Relaxed structures from a DFT study of NMe3 adsorbed on diamond(100)-(2×1), with one H on each dimer atom

They can include metastable forms and reference structures, such as a clean host or a free molecule. Learned potentials proposed many of the starting structures, and made any amorphous part.

A slab (C131H41N), relaxed in r2SCAN+rVV10 with the first 64 atoms held:
173
Lattice="10.0616 0 0 0 10.0616 0 0 0 29" pbc="T T F"
H 0 0.053 5.001
H 2.515 0.054 5
H 5.031 0.055 5
H 7.546 0.054 5
H 0 2.539 5.028
H 2.516 2.54 5.028
H 5.031 2.541 5.029
H 7.546 2.54 5.028
H 0 5.085 5
H 2.516 5.085 5
H 5.031 5.085 5.001
H 7.546 5.085 5
H 0 7.57 5.028
H 2.517 7.57 5.029
H 5.031 7.57 5.028
H 7.545 7.57 5.029
C 0 0.473 6.012
C 2.515 0.473 6.011
C 5.031 0.474 6.012
C 7.546 0.473 6.011
C 0 2.096 6.029
C 2.515 2.097 6.029
C 5.031 2.097 6.03
C 7.546 2.097 6.029
C 0 5.504 6.012
C 2.515 5.504 6.012
C 5.031 5.504 6.012
C 7.546 5.504 6.012
C 0 7.127 6.03
C 2.516 7.127 6.03
C 5.031 7.127 6.029
C 7.546 7.127 6.03
C 1.258 0.11 6.818
C 3.773 0.11 6.818
C 6.288 0.11 6.818
C 8.804 0.11 6.818
C 1.258 2.446 6.843
C 3.773 2.446 6.844
C 6.289 2.446 6.844
C 8.804 2.446 6.843
C 1.258 5.141 6.818
C 3.773 5.141 6.819
C 6.288 5.141 6.819
C 8.804 5.141 6.818
C 1.258 7.477 6.843
C 3.774 7.477 6.843
C 6.288 7.477 6.843
C 8.804 7.477 6.843
C 1.258 3.808 7.638
C 3.773 3.808 7.638
C 6.289 3.808 7.638
C 8.804 3.808 7.638
C 1.258 8.839 7.638
C 3.773 8.839 7.638
C 6.288 8.839 7.638
C 8.804 8.839 7.638
C 1.258 1.258 7.823
C 3.773 1.258 7.823
C 6.288 1.258 7.823
C 8.804 1.258 7.823
C 1.258 6.289 7.823
C 3.773 6.289 7.824
C 6.288 6.289 7.824
C 8.804 6.289 7.823
C 0 3.809 8.563
C 2.515 3.809 8.564
C 5.031 3.808 8.563
C 7.546 3.809 8.563
C 0 8.839 8.563
C 2.515 8.839 8.563
C 5.03 8.839 8.563
C 7.546 8.839 8.563
C 0 1.261 8.675
C 2.515 1.261 8.675
C 5.03 1.261 8.675
C 7.546 1.261 8.674
C 0 6.292 8.675
C 2.515 6.292 8.675
C 5.03 6.292 8.675
C 7.546 6.292 8.675
C 0 2.556 9.457
C 2.515 2.556 9.457
C 5.031 2.556 9.456
C 7.546 2.556 9.456
C 0 7.587 9.457
C 2.515 7.587 9.457
C 5.031 7.586 9.457
C 7.546 7.586 9.456
C 0 0.008 9.568
C 2.515 0.008 9.568
C 5.031 0.008 9.568
C 7.546 0.008 9.568
C 0 5.039 9.569
C 2.515 5.039 9.569
C 5.031 5.039 9.569
C 7.546 5.039 9.569
C 1.258 2.558 10.308
C 3.773 2.558 10.308
C 6.289 2.558 10.307
C 8.804 2.558 10.308
C 1.258 7.589 10.309
C 3.773 7.59 10.309
C 6.289 7.589 10.307
C 8.804 7.589 10.308
C 1.258 0.009 10.494
C 3.773 0.009 10.493
C 6.288 0.009 10.492
C 8.804 0.009 10.493
C 1.258 5.04 10.495
C 3.773 5.04 10.495
C 6.289 5.04 10.495
C 8.804 5.04 10.495
C 1.258 1.37 11.289
C 3.774 1.371 11.288
C 6.288 1.371 11.287
C 8.803 1.37 11.288
C 1.258 3.707 11.314
C 3.773 3.706 11.314
C 6.288 3.706 11.314
C 8.803 3.706 11.314
C 1.258 6.402 11.29
C 3.773 6.403 11.29
C 6.289 6.403 11.29
C 8.804 6.402 11.29
C 1.258 8.738 11.313
C 3.774 8.739 11.313
C 6.289 8.738 11.31
C 8.803 8.738 11.312
C -0.001 1.72 12.102
C 2.516 1.72 12.101
C 5.031 1.718 12.102
C 7.545 1.718 12.102
C 0 3.343 12.12
C 2.516 3.343 12.12
C 5.031 3.341 12.12
C 7.546 3.341 12.12
C 0 6.753 12.103
C 2.516 6.753 12.103
C 5.031 6.755 12.103
C 7.546 6.755 12.103
C -0.001 8.376 12.119
C 2.516 8.376 12.12
C 5.032 8.378 12.119
C 7.545 8.378 12.118
H 2.517 1.278 13.104
H 5.042 1.264 13.097
H 7.537 1.268 13.099
H 10.06 1.278 13.105
H 0 3.763 13.131
H 2.516 3.763 13.131
H 5.032 3.764 13.13
H 7.545 3.762 13.132
H 0 6.312 13.105
H 2.516 6.312 13.106
H 5.032 6.313 13.106
H 7.546 6.313 13.106
H 2.517 8.797 13.131
H 5.043 8.81 13.124
H 7.539 8.805 13.125
H 10.06 8.796 13.131
H 3.884 0.316 15.275
N 5.972 0.252 15.308
H 7.073 2.03 15.318
H 5.318 2.236 15.251
H 4.581 8.757 15.429
H 6.945 8.475 15.503
H 8.012 9.887 15.454
C 6.123 1.643 15.691
C 4.686 9.799 15.739
C 7.059 9.51 15.832
H 6.097 1.783 16.788
H 4.557 9.847 16.836
H 7.098 9.519 16.938

A slab (C131H41N), relaxed in r2SCAN+rVV10 with the first 64 atoms held:
173
Lattice="10.0616 0 0 0 10.0616 0 0 0 29" pbc="T T F"
H 0 0.053 5.001
H 2.515 0.054 5
H 5.031 0.055 5
H 7.546 0.054 5
H 0 2.539 5.028
H 2.516 2.54 5.028
H 5.031 2.541 5.029
H 7.546 2.54 5.028
H 0 5.085 5
H 2.516 5.085 5
H 5.031 5.085 5.001
H 7.546 5.085 5
H 0 7.57 5.028
H 2.517 7.57 5.029
H 5.031 7.57 5.028
H 7.545 7.57 5.029
C 0 0.473 6.012
C 2.515 0.473 6.011
C 5.031 0.474 6.012
C 7.546 0.473 6.011
C 0 2.096 6.029
C 2.515 2.097 6.029
C 5.031 2.097 6.03
C 7.546 2.097 6.029
C 0 5.504 6.012
C 2.515 5.504 6.012
C 5.031 5.504 6.012
C 7.546 5.504 6.012
C 0 7.127 6.03
C 2.516 7.127 6.03
C 5.031 7.127 6.029
C 7.546 7.127 6.03
C 1.258 0.11 6.818
C 3.773 0.11 6.818
C 6.288 0.11 6.818
C 8.804 0.11 6.818
C 1.258 2.446 6.843
C 3.773 2.446 6.844
C 6.289 2.446 6.844
C 8.804 2.446 6.843
C 1.258 5.141 6.818
C 3.773 5.141 6.819
C 6.288 5.141 6.819
C 8.804 5.141 6.818
C 1.258 7.477 6.843
C 3.774 7.477 6.843
C 6.288 7.477 6.843
C 8.804 7.477 6.843
C 1.258 3.808 7.638
C 3.773 3.808 7.638
C 6.289 3.808 7.638
C 8.804 3.808 7.638
C 1.258 8.839 7.638
C 3.773 8.839 7.638
C 6.288 8.839 7.638
C 8.804 8.839 7.638
C 1.258 1.258 7.823
C 3.773 1.258 7.823
C 6.288 1.258 7.823
C 8.804 1.258 7.823
C 1.258 6.289 7.823
C 3.773 6.289 7.824
C 6.288 6.289 7.824
C 8.804 6.289 7.823
C 0 3.809 8.563
C 2.516 3.809 8.563
C 5.031 3.808 8.564
C 7.546 3.809 8.564
C 0 8.839 8.563
C 2.516 8.839 8.563
C 5.031 8.839 8.563
C 7.546 8.839 8.563
C 0 1.261 8.674
C 2.516 1.261 8.675
C 5.031 1.261 8.675
C 7.546 1.261 8.675
C 0 6.292 8.675
C 2.515 6.292 8.675
C 5.031 6.292 8.676
C 7.546 6.292 8.675
C 0 2.556 9.456
C 2.516 2.556 9.456
C 5.031 2.556 9.457
C 7.546 2.555 9.457
C 0 7.586 9.456
C 2.515 7.586 9.456
C 5.031 7.586 9.457
C 7.546 7.586 9.457
C 0 0.008 9.568
C 2.515 0.008 9.568
C 5.031 0.008 9.568
C 7.546 0.008 9.568
C 0 5.039 9.569
C 2.515 5.039 9.569
C 5.031 5.039 9.57
C 7.546 5.039 9.569
C 1.258 2.558 10.307
C 3.773 2.558 10.308
C 6.289 2.558 10.309
C 8.804 2.558 10.308
C 1.258 7.589 10.307
C 3.773 7.589 10.308
C 6.288 7.589 10.309
C 8.804 7.589 10.308
C 1.258 0.009 10.492
C 3.773 0.009 10.493
C 6.288 0.009 10.494
C 8.804 0.009 10.493
C 1.258 5.04 10.495
C 3.773 5.04 10.495
C 6.289 5.04 10.495
C 8.804 5.04 10.495
C 1.258 1.371 11.286
C 3.773 1.37 11.288
C 6.289 1.37 11.289
C 8.805 1.37 11.289
C 1.258 3.706 11.314
C 3.773 3.706 11.314
C 6.289 3.706 11.314
C 8.804 3.706 11.314
C 1.258 6.403 11.29
C 3.773 6.402 11.29
C 6.288 6.402 11.29
C 8.804 6.402 11.289
C 1.257 8.738 11.31
C 3.772 8.738 11.312
C 6.288 8.738 11.313
C 8.805 8.738 11.312
C 0.002 1.718 12.102
C 2.515 1.718 12.101
C 5.03 1.72 12.102
C 7.547 1.72 12.102
C 0.001 3.341 12.12
C 2.515 3.341 12.12
C 5.031 3.343 12.12
C 7.547 3.343 12.12
C 0 6.755 12.103
C 2.515 6.756 12.104
C 5.03 6.753 12.103
C 7.546 6.753 12.103
C 0 8.378 12.119
C 2.515 8.379 12.118
C 5.03 8.376 12.119
C 7.547 8.376 12.118
H 0.012 1.266 13.098
H 2.508 1.27 13.099
H 5.03 1.278 13.105
H 7.548 1.277 13.104
H 0.001 3.762 13.132
H 2.515 3.761 13.132
H 5.03 3.763 13.132
H 7.547 3.763 13.132
H 0 6.311 13.104
H 2.514 6.315 13.107
H 5.03 6.312 13.106
H 7.547 6.312 13.105
H 0.013 8.81 13.123
H 2.506 8.809 13.123
H 5.029 8.797 13.13
H 7.547 8.798 13.129
H 8.988 9.405 15.241
H 9.366 1.07 15.347
H 0.706 7.789 15.258
N 0.965 9.862 15.305
H 2.383 8.328 15.405
H 2.887 0.593 15.496
H 1.583 1.789 15.46
C 9.658 0.077 15.695
C 1.359 8.53 15.724
C 1.869 0.803 15.831
H 9.516 0.041 16.792
H 1.307 8.4 16.82
H 1.87 0.834 16.937

A slab (C131H41N), relaxed in r2SCAN+rVV10 with the first 64 atoms held:
173
Lattice="10.0616 0 0 0 10.0616 0 0 0 29" pbc="T T F"
H 0 0.053 5.001
H 2.515 0.054 5
H 5.031 0.055 5
H 7.546 0.054 5
H 0 2.539 5.028
H 2.516 2.54 5.028
H 5.031 2.541 5.029
H 7.546 2.54 5.028
H 0 5.085 5
H 2.516 5.085 5
H 5.031 5.085 5.001
H 7.546 5.085 5
H 0 7.57 5.028
H 2.517 7.57 5.029
H 5.031 7.57 5.028
H 7.545 7.57 5.029
C 0 0.473 6.012
C 2.515 0.473 6.011
C 5.031 0.474 6.012
C 7.546 0.473 6.011
C 0 2.096 6.029
C 2.515 2.097 6.029
C 5.031 2.097 6.03
C 7.546 2.097 6.029
C 0 5.504 6.012
C 2.515 5.504 6.012
C 5.031 5.504 6.012
C 7.546 5.504 6.012
C 0 7.127 6.03
C 2.516 7.127 6.03
C 5.031 7.127 6.029
C 7.546 7.127 6.03
C 1.258 0.11 6.818
C 3.773 0.11 6.818
C 6.288 0.11 6.818
C 8.804 0.11 6.818
C 1.258 2.446 6.843
C 3.773 2.446 6.844
C 6.289 2.446 6.844
C 8.804 2.446 6.843
C 1.258 5.141 6.818
C 3.773 5.141 6.819
C 6.288 5.141 6.819
C 8.804 5.141 6.818
C 1.258 7.477 6.843
C 3.774 7.477 6.843
C 6.288 7.477 6.843
C 8.804 7.477 6.843
C 1.258 3.808 7.638
C 3.773 3.808 7.638
C 6.289 3.808 7.638
C 8.804 3.808 7.638
C 1.258 8.839 7.638
C 3.773 8.839 7.638
C 6.288 8.839 7.638
C 8.804 8.839 7.638
C 1.258 1.258 7.823
C 3.773 1.258 7.823
C 6.288 1.258 7.823
C 8.804 1.258 7.823
C 1.258 6.289 7.823
C 3.773 6.289 7.824
C 6.288 6.289 7.824
C 8.804 6.289 7.823
C 0 3.808 8.563
C 2.515 3.808 8.563
C 5.031 3.808 8.563
C 7.546 3.809 8.563
C 0 8.839 8.563
C 2.515 8.839 8.564
C 5.03 8.839 8.564
C 7.546 8.839 8.563
C 0 1.261 8.675
C 2.515 1.261 8.675
C 5.031 1.261 8.675
C 7.546 1.261 8.675
C 0 6.292 8.675
C 2.515 6.292 8.675
C 5.03 6.292 8.675
C 7.546 6.292 8.675
C 0 2.556 9.457
C 2.515 2.555 9.457
C 5.031 2.555 9.456
C 7.546 2.555 9.456
C 0 7.587 9.457
C 2.515 7.587 9.457
C 5.031 7.587 9.457
C 7.546 7.587 9.456
C 0 0.008 9.569
C 2.515 0.008 9.569
C 5.031 0.008 9.569
C 7.546 0.008 9.569
C 0 5.039 9.568
C 2.515 5.039 9.569
C 5.031 5.039 9.568
C 7.546 5.039 9.568
C 1.258 2.558 10.308
C 3.773 2.558 10.308
C 6.288 2.559 10.308
C 8.804 2.558 10.308
C 1.258 7.589 10.309
C 3.773 7.589 10.309
C 6.289 7.589 10.307
C 8.804 7.589 10.308
C 1.258 0.009 10.495
C 3.773 0.009 10.495
C 6.288 0.009 10.495
C 8.804 0.009 10.495
C 1.258 5.04 10.494
C 3.773 5.04 10.493
C 6.289 5.04 10.492
C 8.804 5.04 10.493
C 1.258 1.371 11.29
C 3.773 1.372 11.29
C 6.288 1.372 11.29
C 8.803 1.372 11.29
C 1.258 3.707 11.313
C 3.774 3.707 11.312
C 6.288 3.707 11.311
C 8.803 3.708 11.312
C 1.258 6.401 11.289
C 3.774 6.401 11.289
C 6.289 6.402 11.286
C 8.804 6.401 11.288
C 1.258 8.737 11.314
C 3.774 8.737 11.314
C 6.289 8.737 11.314
C 8.804 8.737 11.314
C 0 1.722 12.103
C 2.516 1.722 12.103
C 5.031 1.724 12.103
C 7.546 1.724 12.104
C -0.001 3.345 12.119
C 2.516 3.345 12.118
C 5.031 3.348 12.119
C 7.545 3.348 12.119
C 5.032 6.749 12.102
C 7.545 6.749 12.101
C -0.001 6.751 12.102
C 2.516 6.751 12.103
C 0 8.374 12.12
C 2.516 8.374 12.12
C 5.031 8.372 12.12
C 7.546 8.372 12.12
H 0 1.281 13.105
H 2.516 1.281 13.105
H 5.031 1.281 13.105
H 7.545 1.283 13.107
H 2.516 3.766 13.13
H 5.042 3.78 13.123
H 7.537 3.776 13.126
H 10.061 3.766 13.131
H 2.517 6.309 13.105
H 5.044 6.295 13.097
H 7.539 6.302 13.099
H 10.06 6.31 13.105
H 0 8.793 13.132
H 2.516 8.793 13.132
H 5.032 8.793 13.132
H 7.546 8.792 13.132
H 3.803 4.664 15.231
H 5.403 2.875 15.314
N 5.876 4.911 15.303
H 4.354 6.344 15.327
H 7.13 3.241 15.421
H 6.687 6.832 15.425
H 7.868 5.515 15.484
C 6.138 3.555 15.75
C 4.541 5.329 15.684
C 6.875 5.829 15.814
H 4.391 5.317 16.78
H 6.09 3.458 16.85
H 6.878 5.881 16.919

A slab (C131H41N), relaxed in r2SCAN+rVV10 with the first 64 atoms held:
173
Lattice="10.0616 0 0 0 10.0616 0 0 0 29" pbc="T T F"
H 0 0.053 5.001
H 2.515 0.054 5
H 5.031 0.055 5
H 7.546 0.054 5
H 0 2.539 5.028
H 2.516 2.54 5.028
H 5.031 2.541 5.029
H 7.546 2.54 5.028
H 0 5.085 5
H 2.516 5.085 5
H 5.031 5.085 5.001
H 7.546 5.085 5
H 0 7.57 5.028
H 2.517 7.57 5.029
H 5.031 7.57 5.028
H 7.545 7.57 5.029
C 0 0.473 6.012
C 2.515 0.473 6.011
C 5.031 0.474 6.012
C 7.546 0.473 6.011
C 0 2.096 6.029
C 2.515 2.097 6.029
C 5.031 2.097 6.03
C 7.546 2.097 6.029
C 0 5.504 6.012
C 2.515 5.504 6.012
C 5.031 5.504 6.012
C 7.546 5.504 6.012
C 0 7.127 6.03
C 2.516 7.127 6.03
C 5.031 7.127 6.029
C 7.546 7.127 6.03
C 1.258 0.11 6.818
C 3.773 0.11 6.818
C 6.288 0.11 6.818
C 8.804 0.11 6.818
C 1.258 2.446 6.843
C 3.773 2.446 6.844
C 6.289 2.446 6.844
C 8.804 2.446 6.843
C 1.258 5.141 6.818
C 3.773 5.141 6.819
C 6.288 5.141 6.819
C 8.804 5.141 6.818
C 1.258 7.477 6.843
C 3.774 7.477 6.843
C 6.288 7.477 6.843
C 8.804 7.477 6.843
C 1.258 3.808 7.638
C 3.773 3.808 7.638
C 6.289 3.808 7.638
C 8.804 3.808 7.638
C 1.258 8.839 7.638
C 3.773 8.839 7.638
C 6.288 8.839 7.638
C 8.804 8.839 7.638
C 1.258 1.258 7.823
C 3.773 1.258 7.823
C 6.288 1.258 7.823
C 8.804 1.258 7.823
C 1.258 6.289 7.823
C 3.773 6.289 7.824
C 6.288 6.289 7.824
C 8.804 6.289 7.823
C 0 3.809 8.563
C 2.515 3.809 8.563
C 5.031 3.809 8.563
C 7.546 3.809 8.563
C 0 8.839 8.563
C 2.516 8.839 8.563
C 5.031 8.839 8.563
C 7.546 8.839 8.563
C 0 1.261 8.674
C 2.516 1.261 8.675
C 5.031 1.261 8.675
C 7.546 1.261 8.675
C 0 6.292 8.675
C 2.515 6.292 8.675
C 5.031 6.292 8.676
C 7.546 6.292 8.675
C 0 2.556 9.456
C 2.515 2.556 9.456
C 5.031 2.556 9.457
C 7.546 2.556 9.457
C 0 7.586 9.456
C 2.515 7.586 9.457
C 5.031 7.587 9.457
C 7.546 7.586 9.457
C 0 0.008 9.568
C 2.515 0.008 9.568
C 5.031 0.008 9.568
C 7.546 0.008 9.568
C 0 5.039 9.569
C 2.515 5.039 9.569
C 5.031 5.039 9.569
C 7.546 5.039 9.569
C 1.258 2.558 10.307
C 3.773 2.558 10.308
C 6.288 2.558 10.308
C 8.804 2.558 10.308
C 1.258 7.589 10.308
C 3.773 7.589 10.309
C 6.289 7.589 10.309
C 8.804 7.589 10.308
C 1.258 0.009 10.492
C 3.773 0.009 10.493
C 6.288 0.009 10.493
C 8.804 0.009 10.493
C 1.258 5.04 10.495
C 3.773 5.04 10.495
C 6.289 5.04 10.495
C 8.804 5.04 10.495
C 1.257 1.371 11.287
C 3.773 1.371 11.288
C 6.289 1.371 11.289
C 8.805 1.37 11.288
C 1.257 3.706 11.314
C 3.773 3.706 11.314
C 6.289 3.707 11.314
C 8.804 3.706 11.314
C 1.257 6.403 11.29
C 3.773 6.402 11.29
C 6.289 6.402 11.29
C 8.804 6.403 11.29
C 1.257 8.738 11.311
C 3.772 8.739 11.313
C 6.289 8.739 11.313
C 8.805 8.738 11.311
C 0.001 1.717 12.103
C 2.515 1.719 12.1
C 5.031 1.721 12.102
C 7.547 1.72 12.101
C 0 3.341 12.12
C 2.515 3.342 12.12
C 5.031 3.343 12.12
C 7.547 3.343 12.12
C 0 6.756 12.103
C 2.515 6.754 12.103
C 5.031 6.753 12.103
C 7.547 6.753 12.103
C 0 8.379 12.119
C 2.514 8.377 12.119
C 5.031 8.376 12.119
C 7.547 8.377 12.118
H 0.005 1.261 13.097
H 2.513 1.274 13.1
H 5.03 1.279 13.104
H 7.547 1.277 13.102
H 0 3.763 13.132
H 2.515 3.761 13.132
H 5.031 3.763 13.131
H 7.547 3.762 13.132
H 0 6.314 13.106
H 2.514 6.313 13.106
H 5.031 6.312 13.105
H 7.547 6.312 13.106
H 0.004 8.815 13.121
H 2.509 8.801 13.129
H 5.031 8.796 13.131
H 7.55 8.799 13.129
H 9.036 1.626 15.313
H 1.364 1.739 15.325
N 0.251 10.033 15.317
H 8.227 0.052 15.352
H 2.319 0.251 15.394
H 9.51 8.108 15.43
H 1.215 8.182 15.418
C 9.082 0.616 15.729
C 1.406 0.733 15.748
C 0.313 8.666 15.797
H 8.989 0.691 16.828
H 1.469 0.823 16.849
H 0.322 8.605 16.901
